Relaxed structures: R-3m RbHoSe2(10-11) on P63mc ZnO(10-10)

2 cells of RbHoSe2(10-11) on 4 of ZnO(10-10), with [01-1-1] along [2-42-3]; the film is strained by +2.6% and −1.7% in the plane and −0.3% along its normal. The learned potential PET-MAD placed the film on the substrate, for up to three pairs of terminations. DFT then relaxed up to 6 Å on each side of the interface, with the rest of the substrate held and the rest of the film rigid, and the same atoms of each slab alone.

The interface (12 Ho, 64 O, 12 Rb, 24 Se and 64 Zn atoms), relaxed in r2SCAN+rVV10:
176
Lattice="6.4641 5.2019 0 -6.4641 5.2019 0 0 0 57.6" pbc="T T F"
O -1.619 3.217 7.056
O 1.613 3.217 7.056
O -1.619 8.418 7.056
O 1.613 8.418 7.056
Zn -4.855 5.027 7.38
Zn -1.623 5.027 7.38
Zn 1.609 5.027 7.38
Zn 4.841 5.027 7.38
Zn -3.235 2.608 7.858
Zn -0.003 2.608 7.858
Zn 3.229 2.608 7.858
Zn -0.003 7.809 7.858
O -0.007 0.644 7.984
O -3.239 5.846 7.984
O -0.007 5.845 7.984
O 3.225 5.846 7.984
O -3.233 3.234 9.814
O -0.001 3.234 9.814
O 3.231 3.235 9.814
O -0.001 8.436 9.814
Zn -3.234 5.194 9.887
Zn -0.002 5.194 9.887
Zn 3.231 5.194 9.887
Zn -0.002 10.396 9.887
Zn -1.617 2.624 10.732
Zn 1.615 2.624 10.732
Zn -1.617 7.826 10.732
Zn 1.615 7.826 10.732
O -4.849 5.846 10.763
O -1.617 5.846 10.763
O 1.615 5.846 10.763
O 4.847 5.846 10.763
O -1.616 3.228 12.617
O 1.616 3.228 12.617
Zn -4.848 5.204 12.617
Zn -1.616 5.204 12.617
Zn 1.616 5.204 12.617
Zn 4.848 5.204 12.617
O -1.616 8.43 12.617
O 1.616 8.43 12.617
O 0 0.627 13.55
Zn -3.232 2.603 13.55
Zn 0 2.603 13.55
Zn 3.232 2.603 13.55
O -3.232 5.829 13.55
O 0 5.829 13.55
O 3.232 5.829 13.55
Zn 0 7.805 13.55
Zn 0 0.002 15.416
O -3.232 3.228 15.416
O 0 3.228 15.416
O 3.232 3.228 15.416
Zn -3.232 5.204 15.416
Zn 0 5.204 15.416
Zn 3.232 5.204 15.416
O 0 8.43 15.416
Zn -1.616 2.603 16.349
Zn 1.616 2.603 16.349
O -4.848 5.829 16.349
O -1.616 5.829 16.349
O 1.616 5.829 16.349
O 4.848 5.829 16.349
Zn -1.616 7.805 16.349
Zn 1.616 7.805 16.349
O -1.616 3.228 18.215
O 1.616 3.228 18.215
Zn -4.848 5.204 18.215
Zn -1.616 5.204 18.215
Zn 1.616 5.204 18.215
Zn 4.848 5.204 18.215
O -1.616 8.43 18.215
O 1.616 8.43 18.215
O 0 0.627 19.148
Zn -3.232 2.603 19.148
Zn 0 2.603 19.148
Zn 3.232 2.603 19.148
O -3.232 5.829 19.148
O 0 5.829 19.148
O 3.232 5.829 19.148
Zn 0 7.805 19.148
Zn 0 0.002 21.014
O -3.232 3.228 21.014
O 0 3.228 21.014
O 3.232 3.228 21.014
Zn -3.232 5.204 21.014
Zn 0 5.204 21.014
Zn 3.232 5.204 21.014
O 0 8.43 21.014
Zn -1.616 2.603 21.947
Zn 1.616 2.603 21.947
O -4.848 5.829 21.947
O -1.616 5.829 21.947
O 1.616 5.829 21.947
O 4.848 5.829 21.947
Zn -1.616 7.805 21.947
Zn 1.616 7.805 21.947
O -1.657 3.225 23.823
O 1.612 3.256 23.8
Zn -4.803 5.191 23.804
Zn -1.615 5.193 23.808
Zn 4.843 5.212 23.8
O -1.57 8.438 23.793
O 1.596 8.425 23.825
Zn 1.592 5.25 23.871
O 0.03 0.666 24.636
Zn -3.204 7.725 24.585
Zn -0.013 2.632 24.686
O 3.252 5.88 24.685
O -3.205 5.763 24.807
O -0.065 5.828 24.797
Zn 0.001 7.789 24.786
Zn 3.185 7.833 24.788
O 3.324 3.188 26.398
Zn -6.345 5.191 26.462
O -0.089 3.299 26.598
Zn 3.348 5.157 26.568
O -3.327 3.25 26.741
O 0.07 8.404 26.686
Zn -3.209 5.252 26.769
Zn -0.151 5.28 26.751
Zn 1.651 2.678 27.144
Zn -1.675 2.422 27.198
O 1.644 5.582 27.238
O 4.981 5.8 27.366
O -4.848 6.006 27.409
Zn -1.628 7.899 27.499
Zn 1.605 7.455 27.612
O -1.682 5.921 27.934
Se 3.905 3.752 29.525
Rb -6.103 4.98 29.453
Se 1.009 6.903 29.954
Ho -1.749 6.38 30.197
Ho 1.559 4.183 30.811
Se -1.132 3.885 31.392
Se -4.386 6.617 31.576
Rb 5.323 5.79 32.373
Rb 2.206 8.445 32.475
Se -1.028 7.521 33.14
Se 2.238 5 33.298
Ho 2.808 2.293 34.16
Ho -0.501 4.957 34.162
Se 0.067 2.253 35.107
Se -3.165 4.854 35.107
Rb 3.398 6.676 35.937
Rb 0.166 9.277 35.937
Se 3.496 3.299 36.766
Se 0.264 5.9 36.766
Ho 0.807 3.205 37.719
Ho -2.425 5.806 37.719
Se -1.88 3.109 38.672
Se -5.112 5.71 38.672
Rb 4.683 4.931 39.501
Rb 1.45 7.532 39.501
Se 1.548 4.156 40.33
Se -1.684 6.757 40.33
Ho -1.14 4.062 41.283
Ho -4.373 6.663 41.283
Se -0.595 1.365 42.236
Se -3.827 3.966 42.236
Rb 2.735 5.788 43.065
Rb -0.497 8.389 43.065
Se 2.833 2.411 43.894
Se -0.399 5.012 43.894
Ho 0.13 2.348 44.86
Ho -3.088 4.962 44.868
Se -2.62 2.238 45.724
Se -5.84 4.817 45.711
Rb 3.892 4.033 46.783
Rb 0.749 6.56 46.856
Se 0.757 3.193 47.532
Se -2.429 5.837 47.589
Ho -2.016 2.995 48.316
Ho -5.246 5.638 48.273
Se 5.161 5.766 49.434
Se 1.941 8.444 49.483
Rb -1.16 7.845 50.467

The strained slab of R-3m RbHoSe2(10-11) alone (12 Ho, 12 Rb and 24 Se atoms), relaxed in r2SCAN+rVV10:
48
Lattice="6.4641 5.2019 0 -6.4641 5.2019 0 0 0 35.84" pbc="T T F"
Rb -5.683 4.617 6.985
Se 4.155 4.008 7.997
Se 0.935 6.676 8.038
Ho 1.662 4.268 9.179
Ho -1.568 6.833 9.212
Se -1.098 4.088 9.93
Se -4.374 6.644 9.871
Rb 5.363 5.921 10.591
Rb 2.22 8.442 10.664
Se 2.271 5.025 11.733
Se -0.975 7.649 11.744
Ho 2.748 2.311 12.593
Ho -0.473 4.924 12.595
Se 0.062 2.264 13.536
Se -3.17 4.864 13.536
Rb 3.392 6.686 14.365
Rb 0.16 9.287 14.365
Se 3.49 3.31 15.194
Se 0.258 5.911 15.194
Ho 0.801 3.216 16.147
Ho -2.431 5.817 16.147
Se -1.886 3.12 17.1
Se -5.118 5.721 17.1
Rb 4.677 4.942 17.929
Rb 1.445 7.543 17.929
Se 1.543 4.166 18.758
Se -1.689 6.767 18.758
Ho -1.146 4.072 19.711
Ho -4.378 6.673 19.711
Se -0.601 1.375 20.664
Se -3.833 3.976 20.664
Rb 2.73 5.798 21.493
Rb -0.502 8.399 21.493
Se 2.828 2.422 22.322
Se -0.405 5.022 22.322
Ho 0.124 2.358 23.288
Ho -3.093 4.973 23.296
Se -5.846 4.827 24.139
Se -2.626 2.248 24.153
Rb 3.886 4.043 25.211
Rb 0.744 6.57 25.285
Se 0.751 3.204 25.96
Se -2.435 5.848 26.017
Ho -2.022 3.005 26.744
Ho -5.252 5.648 26.702
Se 5.155 5.777 27.862
Se 1.936 8.455 27.911
Rb -1.166 7.855 28.895
